Relaxed crystal structures

NbCoGe (Pnma), relaxed in r2SCAN:
{"group": "Pnma", "cell": {"a": 6.322, "b": 3.736, "c": 7.104}, "sites": [["Nb", "4c", 0.0196, 0.25, 0.185], ["Co", "4c", 0.1389, 0.25, 0.5633], ["Ge", "4c", 0.2695, 0.25, 0.883]]}

PaRhGe (Pnma), relaxed in r2SCAN:
{"group": "Pnma", "cell": {"a": 7.01, "b": 4.349, "c": 7.481}, "sites": [["Pa", "4c", -0.0089, 0.25, 0.2106], ["Rh", "4c", 0.2302, 0.25, 0.5796], ["Ge", "4c", 0.3074, 0.25, 0.9126]]}

PaCuGe (P63/mmc), relaxed in r2SCAN:
{"group": "P6_3/mmc", "cell": {"a": 4.072, "c": 7.908}, "sites": [["Pa", "2a", 0, 0, 0], ["Cu", "2c", "1/3", "2/3", 0.25], ["Ge", "2d", "1/3", "2/3", 0.75]]}

PaAuGe (Pnma), relaxed in r2SCAN:
{"group": "Pnma", "cell": {"a": 7.014, "b": 4.481, "c": 7.98}, "sites": [["Pa", "4c", 0.0048, 0.25, 0.2121], ["Au", "4c", 0.1873, 0.25, 0.5801], ["Ge", "4c", 0.2738, 0.25, 0.9081]]}

PaRuGe (Pnma), relaxed in r2SCAN:
{"group": "Pnma", "cell": {"a": 7.252, "b": 4.299, "c": 7.146}, "sites": [["Pa", "4c", -0.0101, 0.25, 0.1843], ["Ru", "4c", 0.1387, 0.25, 0.5609], ["Ge", "4c", 0.2874, 0.25, 0.8889]]}

PaOsGe (Pnma), relaxed in r2SCAN:
{"group": "Pnma", "cell": {"a": 7.148, "b": 4.289, "c": 7.322}, "sites": [["Pa", "4c", -0.0074, 0.25, 0.1834], ["Os", "4c", 0.1467, 0.25, 0.5657], ["Ge", "4c", 0.2886, 0.25, 0.889]]}

ThCoGe (Pnma), relaxed in r2SCAN:
{"group": "Pnma", "cell": {"a": 7.376, "b": 4.402, "c": 7.089}, "sites": [["Th", "4c", -0.0239, 0.25, 0.1945], ["Co", "4c", 0.1498, 0.25, 0.5636], ["Ge", "4c", 0.3034, 0.25, 0.8962]]}

PaTcGe (Pnma), relaxed in r2SCAN:
{"group": "Pnma", "cell": {"a": 7.274, "b": 4.498, "c": 6.89}, "sites": [["Pa", "4c", -0.0196, 0.25, 0.1806], ["Tc", "4c", 0.1428, 0.25, 0.5518], ["Ge", "4c", 0.2959, 0.25, 0.886]]}

PaTcGe (Pnma), relaxed in PBEsol:
{"group": "Pnma", "cell": {"a": 7.194, "b": 4.469, "c": 6.833}, "sites": [["Pa", "4c", -0.0177, 0.25, 0.1794], ["Tc", "4c", 0.1431, 0.25, 0.5478], ["Ge", "4c", 0.2944, 0.25, 0.8839]]}

PaTcGe (P4/nmm), relaxed in r2SCAN:
{"group": "P4/nmm", "origin": 2, "cell": {"a": 4.307, "c": 6.518}, "sites": [["Pa", "2c", 0.25, 0.25, 0.297], ["Tc", "2a", 0.75, 0.25, 0], ["Ge", "2c", 0.25, 0.25, 0.7784]]}

PaTcGe (P-62m), relaxed in r2SCAN:
{"group": "P-62m", "cell": {"a": 7.18, "c": 3.829}, "sites": [["Pa", "3g", 0.5983, 0, 0.5], ["Tc", "3f", 0.2461, 0, 0], ["Ge", "2c", "1/3", "2/3", 0], ["Ge", "1b", 0, 0, 0.5]]}

PaTcGe (Pnma), relaxed in r2SCAN:
{"group": "Pnma", "cell": {"a": 6.752, "b": 4.727, "c": 7.216}, "sites": [["Pa", "4c", 0.0241, 0.25, 0.1942], ["Tc", "4c", 0.2569, 0.25, 0.9548], ["Ge", "4c", 0.1632, 0.25, 0.5947]]}

PaRuGe (Pnma), relaxed in r2SCAN:
{"group": "Pnma", "cell": {"a": 6.995, "b": 4.634, "c": 7.102}, "sites": [["Pa", "4c", 0.0174, 0.25, 0.2075], ["Ru", "4c", 0.2525, 0.25, 0.9579], ["Ge", "4c", 0.1795, 0.25, 0.5973]]}

PaRuGe (Cmcm), relaxed in r2SCAN:
{"group": "Cmcm", "cell": {"a": 3.695, "b": 10.459, "c": 5.823}, "sites": [["Pa", "4c", 0, 0.3257, 0.25], ["Ru", "4a", 0, 0, 0], ["Ge", "4c", 0, 0.6094, 0.25]]}

PaRuGe (P21/m), relaxed in r2SCAN:
{"group": "P2_1/m", "cell": {"a": 6.873, "b": 4.553, "c": 7.264, "beta": 92.7}, "sites": [["Pa", "2e", 0.0199, 0.25, 0.2012], ["Pa", "2e", 0.5187, 0.25, 0.2966], ["Ru", "2e", 0.266, 0.25, 0.938], ["Ru", "2e", 0.7485, 0.25, 0.5548], ["Ge", "2e", 0.1697, 0.25, 0.5911], ["Ge", "2e", 0.6823, 0.25, 0.9088]]}
